Relaxed point defects in TlCu2ICl2 (P21/m)

Each is one defect in a periodic cell, named by the atoms that it adds and removes. Nearby atoms may have rearranged, and its site needn't be the most stable one. Unless it was free, the lattice is the bulk crystal's, which may come from another functional.

S in place of one Cl atom (Cl15Cu16I8STl8, charge -1), loosely relaxed in r2SCAN+rVV10:
48
Lattice="-4.42 5.2205 -7.7031 -4.42 -5.2205 -7.7031 -10.2616 5.2205 7.5907" pbc="T T T"
Tl -8.341 1.29 -12.721
Cl -7.804 -1.333 -10.825
Cl -10.057 1.311 -10.015
Cu -8.399 0.001 -8.975
Cu -8.406 2.641 -8.976
I -6.242 1.319 -8.237
I -17.32 3.855 -7.327
I -9.961 -1.303 -7.215
I -9.963 3.905 -7.213
Cu -7.772 -2.648 -6.488
Cu -7.787 -0.01 -6.492
Cu -15.138 2.614 -6.546
Cu -7.788 2.598 -6.487
Cu -7.78 5.232 -6.49
Cu -15.243 5.258 -6.359
Cl -13.381 3.855 -5.632
Cl -6.107 -1.311 -5.487
Cl -6.109 3.915 -5.486
Tl -11.697 6.507 -5.1
Tl -11.603 1.287 -4.979
Tl -4.232 1.289 -4.982
Cl -8.428 1.299 -4.641
S -15.798 6.52 -4.593
Cl -8.477 6.52 -4.648
Cl -10.668 -1.282 -3.176
Cl -10.67 3.898 -3.182
Cl -3.389 -1.261 -3.123
Tl -14.916 4.145 -2.969
Tl -7.532 -1.294 -2.77
Tl -7.533 3.946 -2.77
Cl -12.976 1.303 -2.275
Cl -5.678 1.313 -2.259
Cl -12.913 6.535 -2.328
Cu -11.288 2.629 -1.253
Cu -11.234 5.209 -1.338
Cu -11.228 7.864 -1.327
Cu -11.297 -0.003 -1.246
Cu -3.97 0.015 -1.247
Cu -3.968 2.627 -1.25
I -9.138 1.313 -0.63
I -1.794 1.305 -0.567
I -9.098 6.528 -0.617
I -12.899 3.975 0.369
Cu -10.721 5.2 1.144
Cu -10.827 2.552 1.339
Cl -8.958 3.969 2.054
Cl -11.32 6.511 2.988
Tl -10.504 3.717 4.719

S in place of one Cl atom (Cl15Cu16I8STl8, charge +1), relaxed in r2SCAN+rVV10:
48
Lattice="-4.42 5.2205 -7.7031 -4.42 -5.2205 -7.7031 -10.2616 5.2205 7.5907" pbc="T T T"
Tl -8.523 1.28 -12.738
Cl -7.793 -1.313 -10.835
Cl -10.062 1.317 -10.037
Cu -8.412 0.007 -8.995
Cu -8.404 2.64 -9.018
I -6.245 1.309 -8.247
I -17.276 3.878 -7.3
I -9.935 -1.275 -7.22
I -9.93 3.889 -7.223
Cu -15.123 2.554 -6.583
Cu -7.778 -2.626 -6.487
Cu -7.764 -0.007 -6.475
Cu -7.768 2.59 -6.473
Cu -7.785 5.226 -6.497
Cu -15.193 5.254 -6.31
Cl -13.416 3.88 -5.657
Cl -6.079 -1.318 -5.515
Cl -6.081 3.933 -5.541
Tl -11.578 6.491 -5.083
Tl -11.573 1.292 -4.95
Tl -4.236 1.289 -4.991
Cl -8.448 6.526 -4.66
Cl -8.399 1.307 -4.642
S -15.835 6.515 -4.639
Cl -10.7 -1.272 -3.175
Cl -10.689 3.889 -3.184
Cl -3.343 -1.266 -3.13
Tl -14.919 3.993 -2.921
Tl -7.531 -1.274 -2.797
Tl -7.517 3.939 -2.807
Cl -13.005 6.514 -2.361
Cl -5.686 1.316 -2.265
Cl -13.008 1.304 -2.246
Cu -11.348 5.217 -1.361
Cu -11.339 7.847 -1.371
Cu -11.296 -0.008 -1.258
Cu -3.997 0.016 -1.285
Cu -11.296 2.639 -1.287
Cu -3.99 2.634 -1.284
I -9.165 6.532 -0.692
I -9.175 1.329 -0.612
I -1.821 1.318 -0.573
I -12.836 3.951 0.42
Cu -10.644 5.228 1.121
Cu -10.773 2.523 1.369
Cl -8.976 3.917 2.06
Cl -11.309 6.515 2.985
Tl -10.468 3.857 4.785

S in place of one Cl atom (Cl15Cu16I8STl8, atomic moments summing to 0.8 μB), relaxed in r2SCAN+rVV10:
48
Lattice="-4.42 5.2205 -7.7031 -4.42 -5.2205 -7.7031 -10.2616 5.2205 7.5907" pbc="T T T"
Tl -8.516 1.33 -12.721
Cl -7.766 -1.311 -10.831
Cl -10.054 1.314 -10.019
Cu -8.394 0.004 -8.977
Cu -8.4 2.639 -8.973
I -6.224 1.325 -8.247
I -17.273 3.89 -7.29
I -9.949 -1.295 -7.221
I -9.953 3.899 -7.222
Cu -15.117 2.575 -6.553
Cu -7.777 -2.644 -6.499
Cu -7.784 0.001 -6.491
Cu -7.778 2.6 -6.482
Cu -7.78 5.224 -6.497
Cu -15.204 5.265 -6.363
Cl -13.397 3.871 -5.631
Cl -6.096 -1.312 -5.514
Cl -6.085 3.925 -5.506
Tl -11.57 6.5 -5.089
Tl -11.566 1.297 -4.998
Tl -4.245 1.294 -4.982
S -15.8 6.522 -4.661
Cl -8.443 6.519 -4.65
Cl -8.409 1.307 -4.639
Cl -10.673 -1.281 -3.189
Cl -10.677 3.896 -3.189
Cl -3.372 -1.272 -3.128
Tl -14.875 4.066 -2.896
Tl -7.504 -1.294 -2.804
Tl -7.502 3.955 -2.803
Cl -12.995 1.299 -2.288
Cl -5.674 1.316 -2.268
Cl -12.949 6.552 -2.347
Cu -11.268 5.224 -1.359
Cu -11.306 -0.002 -1.29
Cu -3.973 0.014 -1.261
Cu -11.297 2.638 -1.278
Cu -3.975 2.63 -1.269
Cu -11.271 7.862 -1.339
I -9.166 1.296 -0.626
I -1.795 1.306 -0.571
I -9.112 6.535 -0.635
I -12.878 3.952 0.374
Cu -10.72 5.23 1.124
Cu -10.735 2.537 1.349
Cl -9.007 3.927 2.064
Cl -11.316 6.505 2.993
Tl -10.508 3.84 4.777
